Relaxed structures: Im-3m Li(110) on Cmcm CaAg(001)

8 cells of Li(110) on 3 of CaAg(001), with [1-1-1] along [1-10]; the film is strained by −0.6% and −0.8% in the plane and +0.4% along its normal. The learned potential PET-MAD placed the film on the substrate, for up to three pairs of terminations. DFT then relaxed up to 6 Å on each side of the interface, with the rest of the substrate held and the rest of the film rigid, and the same atoms of each slab alone.

The interface (Ag15Ca15Li40), relaxed in r2SCAN+rVV10:
70
Lattice="-1.9897 5.638 0 -9.9486 -5.638 0 0 0 34.56" pbc="T T F"
Ca -7.96 -1.54 6.686
Ca -3.981 -1.54 6.686
Ag -9.947 0.926 6.711
Ag -5.968 0.926 6.711
Ag -1.988 0.926 6.711
Ca -1.991 4.098 6.686
Ca -9.948 -4.029 8.949
Ag -9.95 -0.86 8.935
Ag -5.97 -0.86 8.935
Ag -1.991 -0.86 8.935
Ca -7.958 1.609 8.949
Ca -3.979 1.609 8.949
Ca -7.959 -1.6 11.252
Ca -3.979 -1.6 11.252
Ag -9.949 0.824 11.252
Ag -5.969 0.824 11.252
Ag -1.99 0.824 11.252
Ca -1.99 4.038 11.252
Ca -9.959 -4.052 13.604
Ag -9.955 -0.838 13.551
Ag -5.974 -0.808 13.568
Ag -1.989 -0.815 13.576
Ca -7.942 1.589 13.567
Ca -3.978 1.581 13.604
Ca -7.959 -1.601 15.715
Ca -4.002 -1.621 15.69
Ca -1.996 4.039 15.747
Ag -9.894 0.825 15.919
Ag -5.966 0.832 16.095
Ag -2.033 0.823 16.085
Li -9.586 -3.726 17.759
Li -8.182 1.969 17.789
Li -10.013 -0.579 18.344
Li -4.071 -0.078 18.319
Li -5.283 2.414 18.31
Li -6.813 -0.489 18.438
Li -2.393 2.263 18.41
Li -1.307 -0.505 18.468
Li -8.079 -2.254 20.386
Li -5.064 -2.046 20.513
Li -11.044 -2.058 20.63
Li -9.884 -4.843 20.67
Li -8.803 0.7 20.666
Li -4.075 3.566 20.729
Li -5.878 0.839 20.769
Li -2.944 0.775 20.823
Li -8.878 -3.515 23.084
Li -9.873 -0.696 23.084
Li -6.889 -0.696 23.084
Li -3.904 -0.696 23.084
Li -7.884 2.123 23.084
Li -4.899 2.123 23.084
Li -1.914 2.123 23.084
Li -2.909 4.942 23.084
Li -9.868 -4.921 25.506
Li -10.863 -2.102 25.506
Li -7.879 -2.102 25.506
Li -4.894 -2.102 25.506
Li -8.874 0.717 25.506
Li -5.889 0.717 25.506
Li -2.904 0.717 25.506
Li -3.899 3.536 25.506
Li -8.887 -3.497 27.874
Li -9.882 -0.678 27.874
Li -6.897 -0.678 27.874
Li -3.913 -0.678 27.874
Li -7.892 2.141 27.874
Li -4.908 2.141 27.874
Li -1.923 2.141 27.874
Li -2.918 4.96 27.874

The strained slab of Im-3m Li(110) alone (Li40), relaxed in r2SCAN+rVV10:
40
Lattice="-1.9897 5.638 0 -9.9486 -5.638 0 0 0 23.04" pbc="T T F"
Li -8.908 -3.469 6.73
Li -9.903 -0.651 6.746
Li -6.914 -0.673 6.724
Li -3.932 -0.666 6.73
Li -7.909 2.145 6.745
Li -4.924 2.156 6.737
Li -1.941 2.15 6.746
Li -2.933 4.971 6.74
Li -9.866 -4.911 9.109
Li -10.856 -2.091 9.114
Li -7.869 -2.102 9.105
Li -4.886 -2.102 9.111
Li -8.87 0.716 9.117
Li -5.885 0.714 9.108
Li -2.898 0.697 9.114
Li -3.884 3.526 9.113
Li -8.878 -3.515 11.526
Li -9.873 -0.696 11.526
Li -6.889 -0.696 11.526
Li -3.904 -0.696 11.526
Li -7.884 2.123 11.526
Li -4.899 2.123 11.526
Li -1.914 2.123 11.526
Li -2.909 4.942 11.526
Li -9.868 -4.921 13.948
Li -10.863 -2.102 13.948
Li -7.879 -2.102 13.948
Li -4.894 -2.102 13.948
Li -8.874 0.717 13.948
Li -5.889 0.717 13.948
Li -2.904 0.717 13.948
Li -3.899 3.536 13.948
Li -8.887 -3.497 16.316
Li -9.882 -0.678 16.316
Li -6.897 -0.678 16.316
Li -3.913 -0.678 16.316
Li -7.892 2.141 16.316
Li -4.908 2.141 16.316
Li -1.923 2.141 16.316
Li -2.918 4.96 16.316
